Relaxed structures from a DFT study of CCHCHC(CH)CHC adsorbed on Rh(111)

They can include metastable forms and reference structures, such as a clean host or a free molecule. Learned potentials proposed many of the starting structures, and made any amorphous part.

A slab (C7H4Rh64), relaxed in rev-vdW-DF2 with the first 32 atoms held:
75
Lattice="10.7803 0 0 -5.3901 9.336 0 0 0 25" pbc="T T F"
Rh 0 1.556 6
Rh 2.695 1.556 6
Rh 5.39 1.556 6
Rh 8.085 1.556 6
Rh -1.347 3.89 6
Rh 1.347 3.89 6
Rh 4.043 3.89 6
Rh 6.738 3.89 6
Rh -2.695 6.224 6
Rh 0 6.224 6
Rh 2.695 6.224 6
Rh 5.39 6.224 6
Rh -4.043 8.558 6
Rh -1.348 8.558 6
Rh 1.348 8.558 6
Rh 4.043 8.558 6
Rh 1.347 0.778 8.2
Rh 4.043 0.778 8.2
Rh 6.738 0.778 8.2
Rh 9.433 0.778 8.2
Rh 0 3.112 8.2
Rh 2.695 3.112 8.2
Rh 5.39 3.112 8.2
Rh 8.085 3.112 8.2
Rh -1.347 5.446 8.2
Rh 1.347 5.446 8.2
Rh 4.043 5.446 8.2
Rh 6.738 5.446 8.2
Rh -2.695 7.78 8.2
Rh 0 7.78 8.2
Rh 2.695 7.78 8.2
Rh 5.39 7.78 8.2
Rh -0.003 0.003 10.362
Rh 2.693 0.008 10.361
Rh -1.351 2.339 10.362
Rh 1.336 2.347 10.376
Rh 4.025 2.344 10.375
Rh 6.728 2.326 10.366
Rh 0.011 4.66 10.383
Rh 2.688 4.676 10.351
Rh 5.375 4.663 10.361
Rh 8.085 4.664 10.356
Rh -4.046 7.007 10.355
Rh -1.335 6.996 10.378
Rh 1.349 7.005 10.357
Rh 4.036 7.005 10.367
Rh -0.003 9.327 10.374
Rh 2.689 9.325 10.373
Rh 5.383 1.545 12.543
Rh 8.063 1.543 12.539
Rh -1.427 3.886 12.525
Rh 6.726 3.885 12.525
Rh -2.716 6.22 12.53
Rh 5.419 6.231 12.524
Rh -4.052 8.523 12.521
Rh -1.395 8.572 12.537
Rh 4.064 8.577 12.532
Rh -0.064 1.53 12.615
Rh 2.715 1.509 12.639
Rh 4.084 3.876 12.56
Rh -0.076 6.191 12.584
Rh 1.335 3.88 12.711
Rh 2.774 6.247 12.654
Rh 1.32 8.595 12.663
C 1.306 2.199 13.846
C 1.321 7.016 13.801
C 2.672 4.807 14.052
H 3.52 4.326 14.611
C 1.375 4.797 14.75
C 0.682 6.083 14.682
C 1.175 2.426 15.267
H -0.097 6.351 15.402
C 1.093 3.716 15.702
H 1.09 1.572 15.945
H 0.852 3.959 16.741

A slab (C7H4Rh64), relaxed in rev-vdW-DF2 with the first 32 atoms held:
75
Lattice="10.7803 0 0 -5.3901 9.336 0 0 0 25" pbc="T T F"
Rh 0 1.556 6
Rh 2.695 1.556 6
Rh 5.39 1.556 6
Rh 8.085 1.556 6
Rh -1.347 3.89 6
Rh 1.347 3.89 6
Rh 4.043 3.89 6
Rh 6.738 3.89 6
Rh -2.695 6.224 6
Rh 0 6.224 6
Rh 2.695 6.224 6
Rh 5.39 6.224 6
Rh -4.043 8.558 6
Rh -1.348 8.558 6
Rh 1.348 8.558 6
Rh 4.043 8.558 6
Rh 1.347 0.778 8.2
Rh 4.043 0.778 8.2
Rh 6.738 0.778 8.2
Rh 9.433 0.778 8.2
Rh 0 3.112 8.2
Rh 2.695 3.112 8.2
Rh 5.39 3.112 8.2
Rh 8.085 3.112 8.2
Rh -1.347 5.446 8.2
Rh 1.347 5.446 8.2
Rh 4.043 5.446 8.2
Rh 6.738 5.446 8.2
Rh -2.695 7.78 8.2
Rh 0 7.78 8.2
Rh 2.695 7.78 8.2
Rh 5.39 7.78 8.2
Rh 1.333 2.337 10.338
Rh 5.388 0.028 10.383
Rh 4.034 2.337 10.362
Rh 6.721 2.329 10.37
Rh 9.426 2.332 10.353
Rh -0.009 4.68 10.353
Rh 2.7 4.667 10.363
Rh 5.381 4.675 10.365
Rh 8.059 4.677 10.376
Rh -1.362 7.031 10.386
Rh 1.351 7.006 10.356
Rh 4.055 6.989 10.377
Rh 6.727 7.003 10.419
Rh -5.374 9.326 10.38
Rh -2.704 9.333 10.357
Rh 2.705 9.329 10.369
Rh 8.137 1.515 12.525
Rh -0.053 1.573 12.519
Rh -1.337 3.894 12.524
Rh 1.279 3.928 12.52
Rh -2.656 6.205 12.529
Rh 0.004 6.229 12.53
Rh 2.658 6.246 12.528
Rh 1.399 8.535 12.527
Rh 2.587 1.62 12.566
Rh 6.814 3.833 12.574
Rh 4.089 8.52 12.555
Rh -1.264 8.566 12.613
Rh 5.479 1.532 12.679
Rh 3.952 3.875 12.655
Rh 5.394 6.181 12.73
Rh -4.033 8.543 12.726
C 2.767 0.063 13.834
C 5.391 4.519 13.849
C 3.349 2.632 14.136
C 4.413 1.69 14.553
C 3.919 0.283 14.659
C 6.121 3.607 14.674
C 5.741 2.182 14.796
H 2.674 3.008 14.922
H 6.454 1.542 15.324
H 6.913 3.968 15.339
H -1.103 8.93 15.425

A slab (C7H4Rh64), relaxed in rev-vdW-DF2 with the first 32 atoms held:
75
Lattice="10.7803 0 0 -5.3901 9.336 0 0 0 25" pbc="T T F"
Rh 0 1.556 6
Rh 2.695 1.556 6
Rh 5.39 1.556 6
Rh 8.085 1.556 6
Rh -1.347 3.89 6
Rh 1.347 3.89 6
Rh 4.043 3.89 6
Rh 6.738 3.89 6
Rh -2.695 6.224 6
Rh 0 6.224 6
Rh 2.695 6.224 6
Rh 5.39 6.224 6
Rh -4.043 8.558 6
Rh -1.348 8.558 6
Rh 1.348 8.558 6
Rh 4.043 8.558 6
Rh 1.347 0.778 8.2
Rh 4.043 0.778 8.2
Rh 6.738 0.778 8.2
Rh 9.433 0.778 8.2
Rh 0 3.112 8.2
Rh 2.695 3.112 8.2
Rh 5.39 3.112 8.2
Rh 8.085 3.112 8.2
Rh -1.347 5.446 8.2
Rh 1.347 5.446 8.2
Rh 4.043 5.446 8.2
Rh 6.738 5.446 8.2
Rh -2.695 7.78 8.2
Rh 0 7.78 8.2
Rh 2.695 7.78 8.2
Rh 5.39 7.78 8.2
Rh 5.373 9.329 10.349
Rh 1.347 2.335 10.352
Rh 4.04 2.336 10.372
Rh 6.721 2.335 10.364
Rh 9.418 2.34 10.356
Rh -2.701 4.686 10.374
Rh -0.001 4.681 10.365
Rh 2.692 4.687 10.369
Rh 5.389 4.691 10.376
Rh -1.344 7.012 10.372
Rh 1.351 7.016 10.357
Rh 4.04 7.013 10.381
Rh 6.724 7.012 10.353
Rh -2.684 9.316 10.391
Rh -0.006 9.324 10.372
Rh 2.687 9.322 10.38
Rh -0.017 1.573 12.529
Rh 2.652 1.597 12.529
Rh 5.361 1.595 12.549
Rh 8.095 1.583 12.525
Rh -1.35 3.874 12.527
Rh 1.341 3.866 12.516
Rh 4.04 3.912 12.541
Rh 6.732 3.863 12.521
Rh -0.034 6.176 12.545
Rh 4.028 8.605 12.529
Rh -2.686 6.195 12.583
Rh -4.091 8.636 12.585
Rh 2.729 6.188 12.658
Rh 5.366 6.211 12.678
Rh 1.379 8.631 12.712
Rh -1.413 8.586 12.763
C 1.38 6.956 13.813
C -4.066 7.09 13.816
C 0.064 9.189 14.149
C 0.212 6.762 14.62
C -2.938 6.879 14.662
C -0.602 7.978 14.677
H 5.445 0.783 14.756
C -2.035 8.057 14.798
H -2.475 8.987 15.175
H 0.06 5.931 15.315
H -2.877 6.037 15.363

A slab (C7H4Rh64), relaxed in rev-vdW-DF2 with the first 32 atoms held:
75
Lattice="10.7803 0 0 -5.3901 9.336 0 0 0 25" pbc="T T F"
Rh 0 1.556 6
Rh 2.695 1.556 6
Rh 5.39 1.556 6
Rh 8.085 1.556 6
Rh -1.347 3.89 6
Rh 1.347 3.89 6
Rh 4.043 3.89 6
Rh 6.738 3.89 6
Rh -2.695 6.224 6
Rh 0 6.224 6
Rh 2.695 6.224 6
Rh 5.39 6.224 6
Rh -4.043 8.558 6
Rh -1.348 8.558 6
Rh 1.348 8.558 6
Rh 4.043 8.558 6
Rh 1.347 0.778 8.2
Rh 4.043 0.778 8.2
Rh 6.738 0.778 8.2
Rh 9.433 0.778 8.2
Rh 0 3.112 8.2
Rh 2.695 3.112 8.2
Rh 5.39 3.112 8.2
Rh 8.085 3.112 8.2
Rh -1.347 5.446 8.2
Rh 1.347 5.446 8.2
Rh 4.043 5.446 8.2
Rh 6.738 5.446 8.2
Rh -2.695 7.78 8.2
Rh 0 7.78 8.2
Rh 2.695 7.78 8.2
Rh 5.39 7.78 8.2
Rh 5.376 9.325 10.35
Rh 2.686 0.001 10.354
Rh -1.343 2.34 10.365
Rh 1.342 2.337 10.369
Rh 4.03 2.345 10.363
Rh 6.742 2.335 10.358
Rh 0.011 4.673 10.395
Rh 2.685 4.681 10.365
Rh 5.381 4.673 10.362
Rh 8.08 4.675 10.352
Rh -1.332 6.993 10.382
Rh 1.352 7.003 10.363
Rh 4.027 6.994 10.39
Rh 6.727 7.001 10.366
Rh -0.009 9.331 10.354
Rh 2.707 9.331 10.355
Rh 2.73 1.532 12.527
Rh 5.379 1.579 12.524
Rh 8.051 1.564 12.534
Rh 4.068 3.87 12.526
Rh 6.744 3.9 12.525
Rh -2.714 6.222 12.534
Rh 5.392 6.225 12.543
Rh -4.058 8.568 12.525
Rh -1.401 8.585 12.518
Rh 4.059 8.577 12.527
Rh 0 1.526 12.627
Rh -1.383 3.89 12.629
Rh -0.07 6.267 12.642
Rh 1.335 8.688 12.573
Rh 1.347 3.849 12.695
Rh 2.716 6.188 12.757
C 1.366 7.235 13.79
C -0.069 3.021 13.882
C 2.18 4.869 14.255
H 2.946 4.294 14.806
C 0.656 6.639 14.871
C 1.044 5.299 15.068
C -0.176 3.213 15.302
H -0.101 7.155 15.466
H -0.748 2.483 15.883
C 0.299 4.357 15.879
H 0.004 4.632 16.895

A slab (C7H4Rh64), relaxed in rev-vdW-DF2 with the first 32 atoms held:
75
Lattice="10.7803 0 0 -5.3901 9.336 0 0 0 25" pbc="T T F"
Rh 0 1.556 6
Rh 2.695 1.556 6
Rh 5.39 1.556 6
Rh 8.085 1.556 6
Rh -1.347 3.89 6
Rh 1.347 3.89 6
Rh 4.043 3.89 6
Rh 6.738 3.89 6
Rh -2.695 6.224 6
Rh 0 6.224 6
Rh 2.695 6.224 6
Rh 5.39 6.224 6
Rh -4.043 8.558 6
Rh -1.348 8.558 6
Rh 1.348 8.558 6
Rh 4.043 8.558 6
Rh 1.347 0.778 8.2
Rh 4.043 0.778 8.2
Rh 6.738 0.778 8.2
Rh 9.433 0.778 8.2
Rh 0 3.112 8.2
Rh 2.695 3.112 8.2
Rh 5.39 3.112 8.2
Rh 8.085 3.112 8.2
Rh -1.347 5.446 8.2
Rh 1.347 5.446 8.2
Rh 4.043 5.446 8.2
Rh 6.738 5.446 8.2
Rh -2.695 7.78 8.2
Rh 0 7.78 8.2
Rh 2.695 7.78 8.2
Rh 5.39 7.78 8.2
Rh -0.002 0.002 10.358
Rh 2.688 0.009 10.361
Rh 5.397 0.016 10.382
Rh 8.094 0.005 10.372
Rh 1.335 2.321 10.38
Rh 4.042 2.337 10.361
Rh 6.739 2.338 10.355
Rh 9.426 2.329 10.381
Rh -0.013 4.66 10.366
Rh 2.689 4.662 10.355
Rh 5.393 4.667 10.357
Rh 8.081 4.658 10.379
Rh -4.045 7.009 10.372
Rh -1.354 7.008 10.363
Rh 1.34 7.004 10.355
Rh 4.054 6.997 10.359
Rh 2.727 1.578 12.537
Rh 1.365 3.911 12.512
Rh 3.997 3.926 12.523
Rh -2.688 6.242 12.546
Rh -0.014 6.232 12.527
Rh 2.691 6.235 12.526
Rh 5.389 6.203 12.534
Rh 1.335 8.498 12.521
Rh -1.357 8.571 12.544
Rh 8.064 1.479 12.616
Rh 5.332 1.564 12.63
Rh -1.339 3.915 12.64
Rh 6.732 3.975 12.604
Rh 4.025 8.511 12.587
Rh -4.005 8.557 12.635
Rh -0.006 1.616 12.702
C 6.69 2.45 13.784
C 5.408 9.297 13.828
C -0.941 2.772 14.229
C 7.483 1.789 14.772
C 8.905 1.849 14.871
H -0.144 3.131 14.903
C 5.07 9.293 15.231
H 6.991 1.012 15.37
C 9.519 0.81 15.72
H 5.514 8.525 15.872
H 9.125 0.677 16.731
